Relaxed structures: amorphous Si64C20H8N8 at 2.433 g/cm³

A learned potential made each cell by melting and quenching, and DFT then relaxed it at 0 K.

A cell of the glass, at a fixed density (C21H8N8Si66), relaxed in r2SCAN+rVV10:
103
Lattice="11.4959 0 0 0 11.4959 0 0 0 11.4959" pbc="T T T"
Si 3.133 4.051 0.025
Si 5.936 4.931 0.009
Si 8.276 2.504 0.054
Si 8.884 9.489 0.458
Si 1.443 5.695 0.585
Si 5.68 1.17 0.714
Si 3.62 0.102 0.794
Si 8.1 5.372 0.959
Si 2.119 1.991 1.064
Si 10.923 10.582 1.175
C 8.455 3.636 1.553
Si 10.282 3.565 1.801
H 8.543 6.343 1.98
H 9.992 0.272 2.109
H 4.447 5.033 2.072
H 6.351 9.636 2.146
H 4.42 8.158 2.24
C 6.018 1.997 2.307
Si 7.546 8.781 2.471
Si 1.051 6.785 2.656
Si 7.393 3.046 2.921
Si 0.816 9.26 2.875
Si 2.701 10.947 2.864
Si 10.267 1.648 3.056
N 6.749 7.338 3.126
Si 10.813 5.253 3.245
Si 1.102 1.199 3.303
Si 4.803 4.767 3.473
Si 5.086 7.817 3.525
Si 4.931 1.852 3.78
C 6.573 4.479 3.922
C 3.999 0.249 4.106
N 3.981 3.325 4.076
C 8.792 2.205 4.152
Si 7.459 6.1 4.21
C 9.293 5.533 4.362
C 4.318 6.368 4.381
Si 8.354 9.593 4.479
N 7.328 11.051 4.526
Si 2.496 6.362 4.578
Si 10.652 8.969 4.736
N 4.967 9.137 4.656
Si 5.585 10.767 4.785
N 1.357 1.362 5.034
Si 9.259 3.757 5.22
Si 0.442 4.78 5.195
Si 7.752 1.068 5.284
C 6.066 1.893 5.368
N 2.136 4.825 5.443
Si 10.388 6.603 5.508
H 2.047 7.48 5.473
Si 2.826 0.535 5.569
Si 6.295 3.72 5.642
Si 3.446 3.635 5.714
C 6.911 6.733 5.976
Si 5.033 6.416 6.14
C 10.919 3.588 6.158
Si 4.079 9.448 6.177
N 2.562 10.368 6.19
Si 0.333 1.934 6.396
C 7.895 3.928 6.492
Si 7.677 8.413 6.461
C 4.846 4.562 6.594
C 5.264 10.858 6.642
C 3.459 1.919 6.708
Si 5.237 1.25 6.932
Si 10.835 9.607 6.979
C 8.534 0.895 7.052
Si 7.902 5.683 7.123
Si 10.289 0.36 7.236
C 9.682 6.227 7.221
C 4.138 7.83 7.158
Si 1.538 9.834 7.54
Si 8.104 2.597 7.744
Si 10.594 4.63 7.74
Si 6.435 9.885 7.73
Si 2.099 2.017 8.037
Si 9.479 7.921 8.034
Si 2.461 7.654 8.063
C 6.404 1.744 8.365
Si 4.579 4.405 8.479
Si 7.485 0.227 8.628
H 10.551 0.533 8.708
Si 1.029 5.763 8.657
C 9.438 3.485 8.802
N 7.365 5.763 8.762
Si 5.052 8.336 8.801
Si 2.452 4.03 9.265
Si 1.824 11.486 9.266
Si 5.782 6.136 9.48
Si 5.664 2.649 9.809
Si 8.301 4.682 9.762
Si 10.311 2.678 10.33
Si 3.612 10.401 10.269
Si 2.68 8.302 10.369
Si 0.591 7.224 10.497
Si 9.717 7.547 10.478
C 7.037 3.603 10.627
C 9.311 5.704 10.998
Si 7.668 0.134 11.13
Si 0.426 0.88 11.093
H 3.494 7.47 11.319
Si 10.953 4.63 11.387

A cell of the glass, at a fixed density (C21H9N9Si69), relaxed in r2SCAN+rVV10:
108
Lattice="11.6643 0 0 0 11.6643 0 0 0 11.6643" pbc="T T T"
C 11.503 0.692 0.009
H 11.146 3.456 0.026
N 3.964 2.673 0.075
Si 1.517 5.62 0.174
N 6.68 9.722 0.246
H 9.749 5.575 0.266
Si 7.816 1.005 0.823
Si 2.779 7.443 0.871
Si 8.198 10.237 1.018
Si 6.629 4.47 1.124
H 11.514 8.58 1.089
Si 5.364 8.99 1.111
C 1.668 10.648 1.162
Si 3.474 11.207 1.54
C 1.445 2.237 1.557
Si 3.302 2.554 1.64
Si 0.684 0.527 1.672
Si 1.14 8.936 1.761
H 9.016 6.473 2.207
N 6.203 7.853 2.185
N 4.52 9.982 2.262
N 3.139 4.125 2.434
Si 0.393 5.523 2.431
C 3.897 1.093 2.454
Si 7.071 2.595 2.501
Si 5.787 6.179 2.491
N 8.617 9.311 2.452
Si 3.512 5.849 2.55
Si 1.458 3.572 2.844
Si 9.824 5.577 3.094
Si 7.296 8.575 3.313
Si 5.362 1.153 3.421
Si 11.359 11.654 3.646
Si 9.689 10.042 3.672
Si 5.051 10.516 3.86
Si 8.363 3.987 4.023
Si 1.906 6.557 4.146
Si 0.683 8.558 4.081
Si 6.848 5.795 4.509
C 6.605 9.801 4.538
N 7.801 7.459 4.69
C 10.494 8.627 4.754
Si 1.336 2.718 4.939
Si 9.591 7.004 4.903
Si 7.979 11.145 4.944
Si 1.182 10.52 5.142
Si 10.953 1.638 5.168
Si 3.469 10.465 5.554
H 1.201 3.922 5.833
Si 9.133 2.855 5.926
Si 7.316 8.88 5.974
Si 7.127 1.532 6.214
Si 5.031 2.908 6.238
Si 5.287 5.276 6.212
Si 2.887 1.603 6.346
Si 2.976 6.341 6.285
Si 10.34 9.367 6.54
C 8.632 10.161 6.457
C 3.963 0.152 6.639
C 0.258 10.434 6.831
Si 3.257 8.601 6.987
Si 11.488 0.586 7.188
Si 9.589 6.287 7.231
Si 7.099 6.221 7.481
C 6.808 8.084 7.546
C 1.459 1.554 7.641
Si 10.266 3.959 7.786
C 6.885 0.655 7.861
C 9.989 8.073 8.016
Si 8.468 11.283 7.982
Si 5.043 0.134 8.102
C 9.931 0.728 8.141
Si 2.05 5.347 8.206
Si 1.428 9.688 8.182
Si 0.946 3.245 8.355
Si 5.165 8.603 8.361
Si 5.085 3.04 8.627
Si 8.255 8.466 8.787
Si 9.424 2.182 9.15
H 6.974 5.767 9.061
Si 2.36 1.095 9.208
C 4.217 1.44 9.224
Si 7.103 1.903 9.309
Si 11.437 8.428 9.286
C 5.151 10.264 9.252
Si 4.035 5.087 9.428
C 8.197 10.159 9.493
H 10.958 5.343 9.65
C 2.051 10.83 9.65
Si 0.481 6.252 9.85
C 1.571 2.65 10.085
Si 4.939 7.192 10.215
Si 7.308 6.846 10.278
H 8.604 4.123 10.398
Si 3.697 10.193 10.449
Si 6.612 10.657 10.4
N 11.109 9.733 10.475
Si 9.531 10.453 10.752
C 6.606 0.906 10.921
Si 2.856 3.768 10.891
Si 4.736 1.268 11.001
Si 0.755 10.83 11.046
Si 9.765 1.065 11.16
Si 8.413 5.146 11.462
C 4.09 8.407 11.468
Si 0.548 2.41 11.594
H 5.748 4.244 11.613
N 4.039 11.455 11.596

A cell of the glass, at a fixed density (C21H8N8Si66), relaxed in r2SCAN+rVV10:
103
Lattice="11.4959 0 0 0 11.4959 0 0 0 11.4959" pbc="T T T"
Si 0.126 7.858 0.004
Si 11.36 0.02 0.153
Si 9.3 2.444 0.431
Si 1.526 4.675 0.416
C 5.895 3.511 0.454
C 3.501 0.503 0.678
Si 1.856 1.407 0.702
Si 10.605 4.466 0.82
N 8.199 7.028 0.936
Si 7.09 8.447 0.857
H 9.272 9.521 0.9
C 8.254 9.946 0.956
Si 6.33 1.76 1.197
Si 3.413 10.185 1.304
N 4.52 5.981 1.844
Si 1.525 8.844 1.846
Si 5.534 4.534 2.005
Si 4.274 1.612 2.253
Si 3.026 5.126 2.264
Si 8.292 1.695 2.418
Si 11.462 10.504 2.4
C 6.392 8.098 2.534
C 4.082 3.479 2.697
Si 7.808 6.837 2.665
Si 8.11 10.802 2.672
Si 1.207 0.988 3.033
Si 4.871 7.171 3.084
Si 10.406 4.342 3.215
C 6.991 5.084 3.176
H 0.226 7.152 3.308
Si 4.054 10.046 3.539
Si 6.353 9.624 3.65
Si 8.207 3.674 3.688
Si 2.77 8.118 3.849
C 9.067 7.597 3.916
Si 9.72 9.491 3.852
Si 3.311 0.628 4.092
Si 10.598 6.512 4.05
Si 0.412 2.785 4.309
Si 3.368 4.098 4.37
Si 5.977 5.822 4.691
C 1.868 3.541 5.141
C 7.031 9.352 5.309
H 11.07 6.457 5.471
C 4.641 4.813 5.558
Si 8.076 7.92 5.577
Si 4.847 0.775 5.832
Si 7.822 3.157 5.949
C 7.126 6.394 6.078
Si 10.324 9.522 6.272
Si 6.442 10.672 6.317
Si 2.248 7.647 6.35
Si 11.213 2.079 6.464
Si 5.622 3.627 6.687
Si 3.933 6.162 6.749
N 4.745 10.741 6.716
H 9.804 10.867 6.677
Si 1.256 3.836 6.831
N 4.762 2.15 6.919
Si 8.357 5.164 6.91
C 9.243 8.215 7.037
Si 1.128 0.414 7.261
Si 9.092 1.823 7.394
Si 5.965 6.959 7.443
Si 0.697 6.128 7.536
Si 0.671 9.715 7.737
Si 9.955 6.637 7.794
C 2.451 8.96 7.768
C 2.685 0.521 8.015
Si 3.633 10.463 7.986
Si 7.636 0.11 8.108
Si 3.612 2.033 8.182
C 2.403 3.448 8.297
N 6.582 8.301 8.315
H 9.218 2.731 8.584
Si 8.331 8.488 8.638
Si 5.828 4.953 8.704
Si 3.106 5.109 8.758
Si 8.027 5.242 9.28
C 7.957 10.224 9.41
H 0.614 1.643 9.517
Si 6.236 9.453 9.545
Si 6.547 1.723 9.599
C 9.031 6.876 9.554
Si 2.43 8.39 9.636
C 4.62 10.358 9.592
N 4.651 1.93 9.728
Si 1.293 2.953 9.687
H 0.141 3.909 9.729
N 4.453 4.759 9.799
H 9.903 1.025 9.958
Si 1.391 6.327 9.952
Si 0.477 9.737 10.159
Si 4.7 0.339 10.717
Si 4.305 3.375 10.834
Si 7.464 3.548 10.782
C 9.707 0.803 11.021
N 5.975 8.602 11.049
Si 4.26 9.04 10.976
Si 8.145 11.134 11.053
C 6.514 0.636 11.182
C 2.343 3.063 11.271
Si 9.565 6.616 11.412

A cell of the glass, at a fixed density (C21H9N9Si69), relaxed in r2SCAN+rVV10:
108
Lattice="11.6643 0 0 0 11.6643 0 0 0 11.6643" pbc="T T T"
Si 9.127 1.098 0.01
N 8.702 2.85 0.082
C 0.002 3.302 0.105
H 7.944 0.229 0.239
C 3.059 3.237 0.243
C 5.827 2.08 0.364
Si 10.628 8.835 0.416
H 7.099 9.605 0.536
Si 5.559 0.244 0.631
Si 7.575 8.179 0.582
Si 4.791 7.713 0.684
N 10.463 0.868 1.129
Si 10.171 3.923 1.092
C 9.68 5.616 1.121
C 3.82 6.129 1.136
Si 7.244 2.976 1.199
Si 1.532 3.762 1.186
Si 4.214 2.206 1.376
C 6.708 4.78 1.426
Si 1.947 6.24 1.572
Si 3.279 11.46 1.752
H 4.162 10.28 2.037
Si 8.174 5.783 2.149
C 7.637 7.621 2.35
Si 5.101 5.43 2.426
Si 9.904 1.525 2.603
C 8.02 1.996 2.629
C 10.267 3.305 2.842
Si 10.92 8.939 2.777
Si 6.84 0.626 2.998
Si 5.804 7.739 2.994
Si 2.008 2.764 3.257
Si 2.009 0.353 3.546
Si 1.113 7.561 3.539
Si 8.766 8.438 3.619
Si 4.929 1.829 3.753
N 8.264 5.137 3.81
Si 8.65 3.436 3.853
Si 11.565 10.932 3.879
N 10.507 0.661 3.952
Si 0.047 3.692 3.957
Si 3.946 3.963 4.116
Si 7.701 10.491 4.342
H 6.672 6.936 4.8
Si 4.012 11.58 4.767
Si 0.784 5.7 4.86
Si 8.14 6.509 4.905
Si 5.528 9.69 4.892
Si 11.013 1.876 5.16
H 11.612 10.408 5.282
Si 2.774 5.007 5.987
Si 9.042 2.549 6.099
Si 1.97 8.999 6.318
Si 2.59 11.316 6.534
Si 0.94 1.289 6.604
H 5.512 7.392 6.643
Si 8.44 10.884 6.603
H 6.464 2.443 6.873
Si 11.583 5.187 6.891
Si 1.506 3.446 7.223
Si 8.434 6.413 7.196
C 8.719 1.051 7.363
Si 6.272 10.384 7.351
Si 9.568 4.35 7.494
Si 9.487 8.654 7.489
H 5.106 4.067 7.721
Si 6.244 6.918 7.869
Si 0.136 8.812 7.858
Si 6.995 1.582 7.979
N 5.848 0.258 8.15
N 0.095 0.89 8.068
C 2.914 11.223 8.378
Si 2.555 5.397 8.533
Si 3.163 9.267 8.516
Si 10.203 1.474 8.604
Si 4.904 5.205 8.672
Si 0.487 6.617 8.657
C 10.068 3.35 9.068
C 1.686 3.693 9.142
Si 6.503 8.858 9.112
Si 1.161 11.617 9.072
Si 4.427 0.336 9.156
C 0.286 10.01 9.337
N 7.097 2.546 9.439
N 4.204 2.007 9.575
Si 8.755 9.045 9.692
Si 8.462 3.56 10.046
Si 11.644 4.117 10.032
Si 2.631 2.446 10.246
C 10.222 0.715 10.286
Si 5.581 2.802 10.312
C 8.146 5.298 10.27
C 11.355 6.011 10.279
Si 1.625 9.057 10.281
Si 10.444 10.498 10.332
C 5.253 4.632 10.419
Si 4.686 9.241 10.415
H 2.684 5.56 10.549
C 1.581 0.86 10.68
C 4.542 11.077 10.813
Si 9.542 6.202 11.047
C 9.116 8.002 11.244
Si 6.659 5.506 11.27
Si 2.638 11.046 11.323
Si 3.741 4.903 11.421
Si 11.59 1.413 11.478
Si 0.64 7.221 11.483
N 6.303 7.168 11.606

A cell of the glass, at a fixed density (C21H8N8Si66), relaxed in r2SCAN+rVV10:
103
Lattice="11.4959 0 0 0 11.4959 0 0 0 11.4959" pbc="T T T"
Si 4.469 0.951 0.006
Si 11.318 9.336 0.013
H 4.227 6.079 0.113
N 0.991 6.404 0.298
Si 2.753 9.354 0.301
Si 1.484 0.513 0.718
C 9.538 1.42 0.696
C 1.181 10.212 0.981
Si 8.112 2.637 1.053
C 3.211 3.66 1.066
Si 9.267 8.737 1.062
Si 5.684 8.634 1.161
Si 1.264 3.468 1.271
C 3.301 0.711 1.445
Si 4.095 5.276 1.353
Si 6.835 6.295 1.371
Si 6.294 1.378 1.495
C 3.885 9.083 1.819
C 0.71 1.68 2.013
Si 1.28 6.454 2.007
Si 10.308 4.943 2.11
N 5.673 5.149 2.086
Si 10.484 1.051 2.403
Si 3.643 2.363 2.365
Si 8.926 6.809 2.371
C 0.69 4.781 2.514
N 3.103 6.319 2.456
Si 6.596 10.661 2.455
Si 0.822 9.879 2.747
Si 3.731 10.811 2.675
C 5.409 2.346 2.945
Si 8.814 3.355 3.08
C 1.118 7.994 3.114
Si 3.104 8.021 3.201
H 3.03 5.759 3.329
Si 8.906 10.105 3.253
C 10.721 10.805 3.283
Si 5.955 4.084 3.454
N 5.229 11.114 3.592
C 2.202 10.823 3.737
Si 1.495 1.131 3.755
C 9.642 1.912 3.882
C 2.594 2.632 3.926
N 7.565 3.909 4.138
Si 1.472 4.123 4.079
Si 9.15 8.013 4.337
Si 5.412 1.196 4.456
H 2.361 5.203 4.625
Si 8.515 0.581 4.807
Si 0.078 7.779 4.777
C 3.622 8.347 4.917
N 0.205 4.008 5.22
Si 10.72 2.578 5.321
Si 2.468 9.793 5.335
Si 11.06 10.959 5.265
C 0.51 1.079 5.39
Si 5.256 5.172 5.462
C 6.925 1.297 5.592
Si 3.507 2.286 5.578
C 0.603 9.363 5.743
Si 7.57 3.19 5.773
Si 5.044 7.566 5.839
Si 0.03 5.533 6.136
Si 7.626 7.928 6.085
C 9.503 11.398 6.264
N 6.49 4.319 6.511
C 9.331 3.157 6.571
N 2.909 10.872 6.648
Si 1.955 0.906 6.671
Si 3.604 4.272 6.837
Si 8.379 10.007 7.039
Si 9.469 5.15 7.186
Si 6.551 0.139 7.274
Si 0.548 9.084 7.609
Si 9.628 1.54 7.653
Si 4.263 10.572 7.735
Si 1.726 5.306 7.833
Si 5.588 4.454 7.999
Si 4.521 8.226 8.11
H 1.05 10.339 8.259
H 5.633 5.886 8.466
Si 2.178 7.523 8.516
Si 0.724 1.558 8.639
Si 9.854 8.992 8.665
Si 7.56 1.363 9.09
Si 9.734 6.448 9.302
Si 1.593 3.585 9.552
H 9.875 2.578 9.829
Si 6.105 3.282 9.874
H 8.375 6.63 9.894
Si 10.707 10.917 9.994
Si 4.128 10.62 10.14
Si 5.76 8.938 10.257
C 0.507 0.803 10.399
H 8.742 4.576 10.355
Si 3.761 3.053 10.744
Si 8.075 9.426 10.688
Si 1.422 7.747 10.751
Si 8.712 0.21 10.859
Si 10.784 2.164 10.936
C 0.416 3.686 11.096
Si 7.533 4.519 11.242
Si 11.068 5.37 11.315

A cell of the glass, at a fixed density (C21H8N8Si66), relaxed in r2SCAN+rVV10:
103
Lattice="11.4959 0 0 0 11.4959 0 0 0 11.4959" pbc="T T T"
Si 10.388 6.633 0.009
C 2.474 5.825 0.069
N 9.393 3.346 0.296
Si 8.272 2.012 0.366
Si 5.878 7.293 0.357
Si 1.123 4.682 0.47
Si 4.111 9.229 0.546
Si 4.221 5.534 0.565
C 9.297 7.733 0.991
Si 10.846 0.674 1.148
Si 5.143 1.675 1.132
C 6.655 2.841 1.099
N 11.023 5.371 1.057
Si 0.352 10.085 1.424
C 9.009 0.819 1.747
Si 9.771 4.29 1.713
Si 7.772 6.862 1.789
Si 8.01 10.662 1.764
C 1.707 3.59 1.878
H 2.568 1.058 2.094
Si 3.193 2.423 2.184
Si 2.492 9.533 2.178
Si 5.603 11.229 2.258
Si 0.405 2.351 2.424
Si 10.486 8.424 2.377
C 8.272 5.131 2.469
Si 6.984 3.724 2.798
Si 4.344 5.64 3.001
H 2.086 8.11 3.04
C 10.358 3.157 3.08
Si 0.848 7.07 3.118
Si 1.972 4.95 3.224
Si 9.193 1.657 3.432
H 1.006 1.603 3.54
C 7.552 7.524 3.617
Si 8.598 9.118 3.552
C 5.455 4.307 3.781
Si 3.661 10.7 3.847
Si 6.158 1.209 4.076
C 7.642 2.421 4.08
Si 4.372 2.764 4.218
Si 8.524 5.93 4.192
H 0.645 10.931 4.204
Si 5.735 7.362 4.298
Si 10.788 4.051 4.643
N 9.777 0.539 4.75
C 1.11 4.447 4.836
C 10.179 5.87 5.075
Si 8.747 10.66 5.226
Si 1.669 11.445 5.161
Si 0.539 6.288 5.297
Si 5.948 5.277 5.385
Si 4.938 9.412 5.353
C 7.758 4.923 5.727
Si 6.513 11.104 5.668
Si 8.222 3.057 5.82
N 0.969 1.434 5.859
C 3.559 2.936 5.941
C 10.126 3.003 6.022
Si 1.692 3.068 6.034
Si 10.701 1.245 6.09
Si 4.154 4.607 6.69
Si 9.203 5.658 6.712
Si 1.693 9.943 6.994
Si 1.091 7.66 7.234
N 7.842 2.106 7.265
Si 4.256 1.976 7.423
Si 6.44 1.043 7.469
Si 10.651 3.952 7.53
Si 3.986 9.782 7.513
Si 9.181 10.198 7.462
C 1.095 3.901 7.678
Si 2.323 5.348 7.671
C 10.19 0.345 7.785
Si 10.57 8.456 8.136
H 4.338 3.034 8.483
Si 9.036 1.708 8.626
C 2.239 6.92 8.607
Si 0.048 10.679 8.62
Si 8.996 6.839 8.713
Si 3.525 0.221 8.873
N 9.968 3.139 8.895
Si 3.848 7.985 8.924
H 0.993 1.661 9.321
Si 1.328 3.115 9.377
Si 7.643 9.551 9.405
Si 6.312 7.499 9.456
Si 6.793 0.298 9.692
H 2.734 3.22 9.853
C 8.247 1.251 10.196
C 9.319 5.732 10.197
Si 4.93 1.486 10.358
Si 10.138 3.989 10.374
N 0.384 3.976 10.543
Si 7.393 5.58 10.499
Si 1.908 7.163 10.51
C 3.078 8.661 10.516
Si 2.351 10.427 10.582
Si 11.313 9.362 10.714
N 0.211 7.609 10.817
Si 5.831 3.813 11.129
H 10.918 0.863 11.161
Si 8.928 9.344 11.456
